Relaxed structures from a DFT study of Ti at the Σ9 (114)[1-10] symmetric tilt grain boundary in fcc Cu

They can include metastable forms and reference structures, such as a clean host or a free molecule. Learned potentials proposed many of the starting structures, and made any amorphous part.

A bicrystal and its third vector (Cu215Ti), relaxed in r2SCAN:
216
Lattice="10.1135 0 0 5.0567 10.727 -0.0036 0.0001 -0.0078 22.9457" pbc="T T T"
Cu 5.693 7.982 0.036
Cu 8.22 7.981 0.036
Cu 10.749 7.977 0.036
Cu 13.277 7.977 0.036
Cu 3.162 4.632 0.598
Cu 5.692 4.632 0.596
Cu 8.221 4.632 0.595
Cu 10.75 4.632 0.598
Cu 0.635 0.576 1.015
Cu 3.165 0.576 1.015
Cu 5.692 0.579 1.015
Cu 8.221 0.579 1.015
Cu 4.428 6.592 1.576
Cu 6.956 6.59 1.573
Cu 9.485 6.592 1.576
Cu 12.013 6.587 1.576
Cu 4.425 9.206 2.003
Cu 6.956 9.206 2.002
Cu 9.488 9.206 2.003
Cu 12.013 9.205 2.002
Cu 3.164 2.738 2.138
Cu 5.692 2.741 2.142
Cu 8.22 2.741 2.142
Cu 10.749 2.738 2.138
Cu 3.168 5.024 3.016
Cu 5.698 5.024 3.013
Cu 8.215 5.024 3.013
Cu 10.745 5.024 3.016
Cu 1.899 0.83 3.151
Cu 4.429 0.83 3.155
Cu 6.956 0.83 3.154
Cu 9.484 0.83 3.155
Cu 5.693 7.459 3.561
Cu 8.22 7.458 3.561
Cu 10.751 7.457 3.566
Cu 13.275 7.457 3.566
Cu 1.899 3.26 4.208
Cu 4.43 3.252 4.215
Cu 6.956 3.254 4.222
Cu 9.482 3.252 4.215
Cu 5.693 9.755 4.287
Cu 8.218 9.754 4.286
Cu 10.75 9.754 4.292
Cu 13.276 9.754 4.292
Cu 4.435 5.723 5.019
Cu 6.956 5.723 5.032
Cu 9.478 5.723 5.019
Cu 12.013 5.722 5.028
Cu 3.16 1.408 5.232
Cu 5.693 1.404 5.241
Cu 8.219 1.404 5.241
Cu 10.752 1.408 5.232
Cu 4.432 8.038 5.723
Cu 6.956 8.032 5.724
Cu 9.48 8.038 5.723
Cu 12.013 8.039 5.732
Cu 3.164 3.943 6.228
Cu 10.748 3.943 6.228
Cu 5.689 3.953 6.242
Cu 8.224 3.953 6.242
Cu 6.956 10.341 6.425
Cu 9.477 10.358 6.422
Cu 12.013 10.354 6.431
Cu 14.548 10.358 6.422
Cu 3.173 6.316 7.155
Cu 5.697 6.321 7.172
Cu 8.216 6.321 7.173
Cu 10.74 6.316 7.155
Cu 1.899 2.08 7.251
Cu 4.426 2.1 7.257
Cu 6.956 2.105 7.258
Cu 9.487 2.1 7.258
Cu 5.698 8.615 7.89
Cu 8.213 8.615 7.89
Cu 10.735 8.629 7.882
Cu 13.29 8.629 7.882
Cu 4.419 4.529 8.335
Cu 6.956 4.525 8.33
Cu 9.494 4.529 8.335
Cu 12.013 4.483 8.311
Cu 0.633 0.313 8.446
Cu 3.165 0.313 8.446
Cu 5.691 0.329 8.445
Cu 8.221 0.329 8.445
Cu 3.163 2.59 9.338
Cu 5.691 2.607 9.337
Cu 8.222 2.607 9.337
Cu 10.75 2.59 9.338
Cu 4.47 6.872 9.473
Cu 6.956 6.868 9.485
Cu 9.441 6.872 9.474
Ti 12.013 6.874 9.479
Cu 6.956 9.473 9.885
Cu 9.491 9.469 9.887
Cu 12.013 9.512 9.896
Cu 14.534 9.469 9.886
Cu 3.167 4.729 10.492
Cu 10.745 4.729 10.492
Cu 5.696 4.758 10.478
Cu 8.217 4.758 10.477
Cu 0.633 0.694 10.867
Cu 3.166 0.694 10.867
Cu 5.687 0.712 10.874
Cu 8.226 0.711 10.874
Cu 1.899 2.698 11.531
Cu 4.428 2.706 11.534
Cu 6.956 2.719 11.523
Cu 9.485 2.706 11.534
Cu 5.693 8.124 11.459
Cu 8.219 8.124 11.459
Cu 10.751 8.147 11.486
Cu 13.275 8.147 11.486
Cu 4.416 6.102 12.061
Cu 6.956 6.098 12.076
Cu 9.497 6.102 12.061
Cu 12.013 6.092 12.097
Cu 6.956 10.148 12.504
Cu 9.48 10.162 12.516
Cu 12.013 10.162 12.512
Cu 14.545 10.161 12.516
Cu 5.688 4.132 13.046
Cu 8.224 4.132 13.046
Cu 3.16 4.121 13.059
Cu 10.753 4.121 13.059
Cu 3.161 1.514 13.499
Cu 5.694 1.513 13.499
Cu 8.218 1.513 13.499
Cu 10.751 1.513 13.499
Cu 4.437 7.982 13.64
Cu 6.956 7.977 13.632
Cu 9.475 7.982 13.64
Cu 12.013 7.98 13.643
Cu 4.426 5.689 14.492
Cu 6.956 5.687 14.494
Cu 9.486 5.69 14.492
Cu 12.013 5.686 14.516
Cu 5.696 9.889 14.644
Cu 8.216 9.889 14.644
Cu 10.748 9.888 14.642
Cu 13.277 9.887 14.642
Cu 4.429 3.256 15.046
Cu 6.956 3.255 15.039
Cu 9.484 3.256 15.046
Cu 1.899 3.26 15.053
Cu 5.694 7.453 15.706
Cu 8.218 7.453 15.706
Cu 10.747 7.455 15.705
Cu 13.279 7.455 15.705
Cu 1.899 0.964 15.781
Cu 4.427 0.962 15.778
Cu 6.956 0.961 15.782
Cu 9.485 0.962 15.777
Cu 3.169 4.981 16.519
Cu 5.692 4.983 16.51
Cu 8.22 4.982 16.51
Cu 10.744 4.981 16.518
Cu 4.428 9.31 16.718
Cu 6.956 9.308 16.72
Cu 9.485 9.31 16.718
Cu 12.013 9.308 16.72
Cu 3.164 2.671 17.217
Cu 5.692 2.673 17.214
Cu 8.22 2.673 17.214
Cu 10.748 2.671 17.217
Cu 4.429 6.755 17.717
Cu 6.956 6.754 17.722
Cu 9.483 6.755 17.717
Cu 12.013 6.754 17.718
Cu 0.636 0.359 17.917
Cu 3.163 0.359 17.917
Cu 5.691 0.359 17.915
Cu 8.221 0.359 17.915
Cu 4.431 4.381 18.657
Cu 6.956 4.382 18.652
Cu 9.482 4.381 18.657
Cu 12.013 4.381 18.654
Cu 5.691 8.608 18.732
Cu 8.221 8.608 18.732
Cu 10.748 8.607 18.731
Cu 13.278 8.607 18.731
Cu 1.899 2.087 19.385
Cu 4.428 2.085 19.381
Cu 6.956 2.087 19.38
Cu 9.484 2.085 19.381
Cu 3.164 6.179 19.796
Cu 5.692 6.178 19.799
Cu 8.221 6.178 19.799
Cu 10.749 6.179 19.796
Cu 6.956 10.378 19.927
Cu 9.485 10.376 19.927
Cu 12.013 10.379 19.925
Cu 14.541 10.377 19.927
Cu 4.427 8.089 20.803
Cu 6.957 8.092 20.803
Cu 9.486 8.089 20.804
Cu 12.013 8.093 20.802
Cu 3.165 3.831 20.942
Cu 5.692 3.828 20.943
Cu 8.22 3.828 20.943
Cu 10.748 3.831 20.942
Cu 0.634 1.212 21.368
Cu 3.165 1.212 21.368
Cu 5.693 1.214 21.369
Cu 8.219 1.214 21.369
Cu 4.428 5.927 21.934
Cu 6.956 5.928 21.932
Cu 9.485 5.927 21.934
Cu 12.013 5.927 21.93
Cu 6.957 9.983 22.346
Cu 9.486 9.979 22.347
Cu 12.013 9.981 22.348
Cu 14.54 9.979 22.347
Cu 1.9 2.602 22.903
Cu 4.428 2.599 22.908
Cu 6.956 2.601 22.912
Cu 9.485 2.6 22.908

A bicrystal and its third vector (Cu53Ti), relaxed in r2SCAN:
54
Lattice="2.5284 0 0 0 10.727 -0.0093 -0.0004 -0.0198 23.0799" pbc="T T T"
Cu 0.633 8.001 0.025
Cu 0.633 4.64 0.579
Cu 0.634 0.58 1.02
Cu 1.898 6.601 1.562
Cu 1.898 9.211 2.003
Cu 0.633 2.747 2.135
Cu 0.634 5.027 2.995
Cu 1.898 0.839 3.164
Cu 0.634 7.455 3.561
Cu 1.898 3.262 4.212
Cu 0.634 9.756 4.293
Cu 1.898 5.702 5.007
Cu 0.633 1.421 5.249
Cu 1.899 8.023 5.717
Cu 0.633 3.926 6.255
Cu 1.898 10.358 6.418
Cu 0.636 6.284 7.14
Cu 1.898 2.073 7.297
Cu 0.636 8.624 7.858
Cu 1.897 4.457 8.382
Cu 0.634 0.29 8.466
Cu 0.633 2.533 9.413
Ti 1.905 6.836 9.529
Cu 1.898 9.447 9.91
Cu 0.635 4.639 10.603
Cu 0.634 0.632 10.925
Cu 1.898 2.614 11.643
Cu 0.635 8.209 11.606
Cu 1.899 6.106 12.148
Cu 1.898 10.203 12.652
Cu 0.633 4.105 13.132
Cu 0.633 1.517 13.641
Cu 1.898 7.978 13.748
Cu 1.897 5.674 14.588
Cu 0.633 9.875 14.765
Cu 1.897 3.258 15.156
Cu 0.633 7.433 15.811
Cu 1.897 0.957 15.897
Cu 0.633 4.978 16.622
Cu 1.897 9.291 16.837
Cu 0.633 2.668 17.331
Cu 1.897 6.748 17.834
Cu 0.633 0.35 18.029
Cu 1.897 4.379 18.773
Cu 0.633 8.6 18.854
Cu 1.897 2.082 19.497
Cu 0.633 6.175 19.921
Cu 1.897 10.374 20.043
Cu 1.897 8.09 20.926
Cu 0.633 3.818 21.065
Cu 0.633 1.208 21.487
Cu 1.897 5.925 22.057
Cu 1.897 9.98 22.469
Cu 1.897 2.578 23.04
